Relaxed structures from a DFT study of C on O's site next to Zr on Hf's site in HfO2 (P21/c); at a 3-fold site of O

They can include metastable forms, forms that only their symmetry keeps from distorting, and reference structures, such as a clean host or a free molecule. Many lattices were held, and may come from another functional. Learned potentials proposed many of the starting structures, and made any amorphous part.

A supercell with the defect (1 C, 31 Hf, 63 O and 1 Zr atoms, charge +4), relaxed in r2SCAN:
96
Lattice="1.7293 0 -10.4475 9.3624 0 5.2101 -5.1136 -10.3633 0.0068" pbc="T T T"
Zr -2.564 -10.292 -8.849
O -0.794 -6.201 -8.608
O 4.267 -1.043 -8.466
O 1.09 -9.013 -7.97
O 1.048 -3.86 -7.948
O 1.611 -6.478 -7.732
O 1.505 -1.345 -7.708
O -1.613 -9.275 -7.277
O 3.409 -4.185 -7.101
Hf 5.027 -5.335 -6.753
Hf -0.01 -5.413 -6.74
Hf 5.088 -0.205 -6.744
Hf 2.226 -7.97 -6.304
Hf 2.174 -2.796 -6.289
Hf 7.297 -2.816 -6.313
O -1.239 -6.854 -5.962
O 3.938 -6.874 -6.014
O 3.792 -1.541 -5.894
O 0.654 -9.088 -5.349
O 5.9 -9.04 -5.279
O 0.619 -3.922 -5.322
O 5.703 -3.91 -5.33
O 1.121 -6.437 -5.126
O 6.25 -6.429 -5.122
O 1.076 -1.259 -5.11
O 6.21 -1.264 -5.143
O 2.953 -3.488 -4.46
O -2.14 -8.762 -4.426
O 2.981 -8.649 -4.44
O 8.037 -3.5 -4.44
Hf -0.458 -7.556 -4.164
Hf 4.657 -7.545 -4.103
Hf -0.482 -2.403 -4.137
Hf 4.643 -2.376 -4.149
Hf 9.714 -2.413 -4.138
Hf -3.387 -10.229 -3.771
Hf 1.806 -10.148 -3.772
Hf 1.757 -4.963 -3.702
Hf 6.876 -4.978 -3.686
O 3.458 -6.056 -3.399
O 8.602 -0.864 -3.448
O -1.723 -6.166 -3.338
O 3.445 -0.911 -3.224
O 0.19 -9.046 -2.747
O 5.275 -9.043 -2.699
O 0.127 -3.897 -2.699
O 5.319 -3.855 -2.721
O 0.655 -6.524 -2.508
O 5.784 -6.518 -2.506
O 5.882 -1.368 -2.548
O 0.694 -1.348 -2.489
O 2.538 -4.185 -1.854
O 2.454 -9.513 -1.822
O 7.65 -4.329 -1.837
Hf 4.527 -0.198 -1.613
Hf -0.952 -5.463 -1.527
Hf 4.222 -5.367 -1.539
Hf 9.285 -0.205 -1.531
O -2.697 -9.607 -1.372
Hf 1.364 -7.961 -1.106
Hf 6.437 -7.981 -1.103
Hf 1.182 -2.884 -1.117
Hf 6.468 -2.863 -1.099
O 3.039 -6.871 -0.812
O 8.141 -1.73 -0.8
O -2.12 -7.075 -0.678
O 2.835 -1.193 -0.579
C 2.241 -0.031 -0.356
O -0.222 -9.103 -0.11
O 4.869 -9.112 -0.124
O -0.272 -3.961 -0.122
O 4.841 -3.896 -0.114
O 0.255 -6.419 0.105
O 5.358 -6.435 0.095
O 0.158 -1.323 0.096
O 5.318 -1.29 0.059
O 2.105 -3.425 0.688
O 2.078 -8.63 0.796
O 7.186 -3.5 0.795
Hf 3.778 -7.539 1.053
Hf -1.121 -7.485 1.152
Hf 3.826 -2.4 1.167
Hf 0.925 -10.151 1.526
Hf 6 -4.973 1.504
Hf 0.931 -4.895 1.506
O 2.6 -6.021 1.792
O 7.753 -0.863 1.809
O 4.572 -9.019 2.493
O 4.447 -3.826 2.505
O 4.855 -6.461 2.684
O 4.938 -1.305 2.711
O 1.687 -9.463 3.403
O 6.713 -4.378 3.432
Hf 8.457 -0.23 3.695
Hf 5.426 -7.782 4.057
O 7.27 -1.73 4.387

A supercell with the defect (1 C, 31 Hf, 63 O and 1 Zr atoms, charge +4), relaxed in HSE06:
96
Lattice="1.7293 0 -10.4475 9.3624 0 5.2101 -5.1136 -10.3633 0.0068" pbc="T T T"
Zr -2.568 -10.301 -8.848
O -0.794 -6.203 -8.595
O 4.263 -1.045 -8.462
O 1.099 -9.011 -7.98
O 1.06 -3.859 -7.955
O 1.602 -6.476 -7.726
O 1.497 -1.342 -7.704
O -1.618 -9.282 -7.283
O 3.417 -4.174 -7.115
Hf 5.02 -5.333 -6.752
Hf -0.014 -5.412 -6.74
Hf 5.08 -0.205 -6.746
Hf 2.233 -7.971 -6.303
Hf 2.179 -2.796 -6.291
Hf 7.298 -2.815 -6.313
O 3.928 -6.857 -5.994
O -1.245 -6.848 -5.954
O 3.79 -1.54 -5.887
O 0.666 -9.087 -5.356
O 5.913 -9.038 -5.276
O 0.63 -3.919 -5.329
O 5.711 -3.907 -5.336
O 1.11 -6.438 -5.121
O 6.242 -6.431 -5.117
O 1.068 -1.261 -5.106
O 6.198 -1.264 -5.138
O 2.996 -8.668 -4.461
O 2.962 -3.499 -4.473
O 8.046 -3.516 -4.46
O -2.135 -8.77 -4.439
Hf -0.463 -7.557 -4.166
Hf 4.639 -2.375 -4.151
Hf 4.655 -7.547 -4.102
Hf -0.488 -2.404 -4.141
Hf 9.707 -2.414 -4.139
Hf -3.385 -10.23 -3.78
Hf 1.81 -10.148 -3.775
Hf 1.763 -4.963 -3.703
Hf 6.881 -4.977 -3.685
O 3.447 -6.072 -3.381
O 8.589 -0.882 -3.43
O -1.731 -6.179 -3.326
O 3.442 -0.908 -3.219
O 0.197 -9.052 -2.753
O 5.283 -9.047 -2.705
O 0.138 -3.897 -2.706
O 5.329 -3.857 -2.725
O 0.643 -6.525 -2.503
O 5.775 -6.518 -2.501
O 5.872 -1.365 -2.542
O 0.683 -1.345 -2.484
O 7.66 -4.314 -1.853
O 2.541 -4.179 -1.866
O 2.468 -9.492 -1.844
Hf 4.527 -0.195 -1.614
Hf -0.955 -5.462 -1.53
Hf 4.218 -5.367 -1.538
Hf 9.281 -0.203 -1.534
O -2.69 -9.601 -1.338
Hf 1.372 -7.96 -1.106
Hf 6.442 -7.983 -1.106
Hf 1.183 -2.887 -1.121
Hf 6.471 -2.862 -1.099
O 3.029 -6.853 -0.791
O 8.128 -1.712 -0.782
O -2.128 -7.063 -0.664
O 2.831 -1.187 -0.576
C 2.236 -0.038 -0.347
O -0.204 -9.096 -0.117
O 4.88 -9.112 -0.131
O -0.262 -3.96 -0.131
O 4.851 -3.895 -0.118
O 0.247 -6.416 0.112
O 5.349 -6.437 0.101
O 0.145 -1.325 0.101
O 5.306 -1.289 0.062
O 2.111 -3.429 0.677
O 2.096 -8.649 0.777
O 7.198 -3.518 0.775
Hf 3.776 -7.536 1.054
Hf -1.119 -7.475 1.155
Hf 3.822 -2.398 1.171
Hf 0.93 -10.147 1.526
Hf 6.005 -4.974 1.504
Hf 0.937 -4.891 1.505
O 2.591 -6.032 1.808
O 7.74 -0.882 1.828
O 4.594 -9.015 2.489
O 4.455 -3.824 2.499
O 4.845 -6.457 2.694
O 4.926 -1.302 2.715
O 1.701 -9.445 3.382
O 6.725 -4.361 3.413
Hf 8.451 -0.236 3.695
Hf 5.425 -7.776 4.062
O 7.255 -1.711 4.406

A supercell with the defect (1 C, 31 Hf, 63 O and 1 Zr atoms, charge +4), relaxed in PBEsol:
96
Lattice="1.7293 0 -10.4475 9.3624 0 5.2101 -5.1136 -10.3633 0.0068" pbc="T T T"
Zr -2.564 -10.288 -8.851
O -0.793 -6.197 -8.61
O 4.268 -1.036 -8.473
O 1.09 -9.011 -7.964
O 1.05 -3.858 -7.946
O 1.614 -6.477 -7.732
O 1.507 -1.346 -7.716
O -1.615 -9.284 -7.273
O 3.41 -4.19 -7.099
Hf 5.029 -5.341 -6.751
Hf -0.007 -5.418 -6.742
Hf 5.089 -0.21 -6.744
Hf 2.223 -7.976 -6.303
Hf 2.171 -2.802 -6.291
Hf 7.295 -2.82 -6.31
O -1.239 -6.857 -5.967
O 3.938 -6.879 -6.014
O 3.794 -1.55 -5.9
O 0.652 -9.089 -5.345
O 5.902 -9.043 -5.277
O 0.62 -3.923 -5.321
O 5.705 -3.912 -5.325
O 1.12 -6.436 -5.128
O 6.248 -6.427 -5.124
O 1.077 -1.257 -5.118
O 6.208 -1.263 -5.141
O 2.952 -3.485 -4.457
O -2.142 -8.757 -4.426
O 2.981 -8.648 -4.439
O 8.04 -3.497 -4.439
Hf -0.458 -7.551 -4.165
Hf 4.659 -7.543 -4.104
Hf -0.479 -2.398 -4.138
Hf 4.644 -2.371 -4.148
Hf 9.718 -2.406 -4.14
Hf -3.392 -10.224 -3.775
Hf 1.801 -10.143 -3.77
Hf 1.755 -4.959 -3.701
Hf 6.874 -4.971 -3.685
O 3.457 -6.055 -3.399
O 8.6 -0.862 -3.448
O -1.724 -6.162 -3.342
O 3.445 -0.902 -3.229
O 0.19 -9.043 -2.743
O 5.278 -9.042 -2.701
O 0.126 -3.897 -2.699
O 5.319 -3.853 -2.718
O 0.652 -6.525 -2.51
O 5.785 -6.518 -2.507
O 5.88 -1.37 -2.547
O 0.695 -1.35 -2.495
O 2.537 -4.191 -1.852
O 2.454 -9.516 -1.821
O 7.652 -4.329 -1.836
Hf 4.525 -0.199 -1.611
Hf -0.952 -5.468 -1.527
Hf 4.225 -5.373 -1.538
Hf 9.289 -0.209 -1.535
O -2.707 -9.609 -1.361
Hf 1.361 -7.966 -1.105
Hf 6.435 -7.987 -1.105
Hf 1.18 -2.888 -1.119
Hf 6.467 -2.866 -1.098
O 3.037 -6.875 -0.813
O 8.14 -1.731 -0.799
O -2.12 -7.075 -0.679
O 2.836 -1.201 -0.578
C 2.229 -0.042 -0.348
O -0.225 -9.103 -0.105
O 4.868 -9.112 -0.125
O -0.273 -3.962 -0.121
O 4.841 -3.897 -0.11
O 0.256 -6.416 0.104
O 5.357 -6.434 0.092
O 0.162 -1.32 0.09
O 5.316 -1.289 0.061
O 2.106 -3.422 0.69
O 2.077 -8.629 0.796
O 7.188 -3.497 0.795
Hf 3.779 -7.535 1.053
Hf -1.118 -7.482 1.154
Hf 3.828 -2.395 1.168
Hf 0.923 -10.146 1.527
Hf 5.998 -4.967 1.503
Hf 0.93 -4.89 1.505
O 2.6 -6.02 1.792
O 7.753 -0.861 1.809
O 4.573 -9.018 2.493
O 4.447 -3.826 2.51
O 4.855 -6.462 2.68
O 4.936 -1.305 2.713
O 1.688 -9.465 3.403
O 6.715 -4.376 3.43
Hf 8.461 -0.233 3.694
Hf 5.424 -7.782 4.06
O 7.271 -1.729 4.389

A supercell with the defect (1 C, 31 Hf, 63 O and 1 Zr atoms, charge +4), relaxed in RPBE:
96
Lattice="1.7293 0 -10.4475 9.3624 0 5.2101 -5.1136 -10.3633 0.0068" pbc="T T T"
Hf 0.36 -2.407 -9.349
Zr -2.557 -10.278 -8.852
O -0.799 -6.203 -8.623
O 4.259 -1.047 -8.466
O 1.082 -9.018 -7.961
O 1.035 -3.857 -7.942
O 1.623 -6.482 -7.737
O 1.518 -1.342 -7.718
O -1.591 -9.24 -7.314
O 3.403 -4.195 -7.085
Hf 5.032 -5.338 -6.753
Hf -0.005 -5.415 -6.742
Hf 5.089 -0.201 -6.748
Hf 2.224 -7.973 -6.305
Hf 2.169 -2.793 -6.291
Hf 7.298 -2.816 -6.312
O -1.236 -6.856 -5.97
O 3.959 -6.905 -6.042
O 3.779 -1.52 -5.892
O 0.64 -9.088 -5.344
O 5.898 -9.044 -5.271
O 0.608 -3.925 -5.316
O 5.691 -3.911 -5.324
O 6.22 -1.261 -5.152
O 1.135 -6.434 -5.133
O 6.262 -6.424 -5.125
O 1.082 -1.256 -5.12
O -2.137 -8.766 -4.426
O 2.96 -8.618 -4.408
O 2.944 -3.474 -4.448
O 8.024 -3.473 -4.412
Hf -0.453 -7.552 -4.165
Hf 4.644 -2.373 -4.15
Hf 4.661 -7.545 -4.103
Hf -0.478 -2.403 -4.134
Hf -3.385 -10.231 -3.772
Hf 1.8 -10.146 -3.774
Hf 1.754 -4.96 -3.701
Hf 6.872 -4.974 -3.685
O 8.622 -0.831 -3.481
O 3.474 -6.033 -3.426
O -1.722 -6.163 -3.348
O 3.444 -0.917 -3.221
O 0.175 -9.038 -2.742
O 5.27 -9.042 -2.694
O 0.108 -3.899 -2.693
O 5.307 -3.85 -2.715
O 5.897 -1.374 -2.558
O 0.668 -6.522 -2.513
O 5.794 -6.519 -2.511
O 0.71 -1.355 -2.498
O 2.426 -9.547 -1.79
O 7.637 -4.35 -1.814
O 2.537 -4.188 -1.842
Hf 4.533 -0.204 -1.612
Hf -0.955 -5.469 -1.521
Hf 4.225 -5.369 -1.539
Hf 9.286 -0.205 -1.533
O -2.698 -9.608 -1.372
Hf 1.355 -7.962 -1.104
Hf 6.438 -7.983 -1.106
Hf 1.178 -2.885 -1.117
Hf 6.467 -2.865 -1.098
O 3.051 -6.897 -0.84
O 8.161 -1.76 -0.829
O -2.108 -7.095 -0.692
O 2.84 -1.203 -0.579
C 2.242 -0.032 -0.346
O -0.243 -9.113 -0.099
O 4.857 -9.112 -0.121
O -0.287 -3.965 -0.114
O 4.825 -3.898 -0.109
O 0.26 -6.422 0.102
O 5.37 -6.434 0.087
O 0.174 -1.314 0.09
O 5.335 -1.294 0.058
O 2.098 -3.42 0.699
O 2.054 -8.602 0.825
O 7.169 -3.476 0.825
Hf 3.779 -7.544 1.052
Hf -1.129 -7.498 1.154
Hf 3.826 -2.401 1.167
Hf 0.924 -10.156 1.525
Hf 5.995 -4.974 1.504
Hf 0.927 -4.897 1.505
O 2.615 -6.002 1.767
O 7.778 -0.831 1.778
O 4.56 -9.025 2.498
O 4.437 -3.827 2.514
O 4.863 -6.469 2.673
O 4.946 -1.307 2.707
O 1.672 -9.493 3.435
O 6.691 -4.409 3.463
Hf 8.47 -0.225 3.696
Hf 5.428 -7.784 4.058
O 7.297 -1.761 4.353
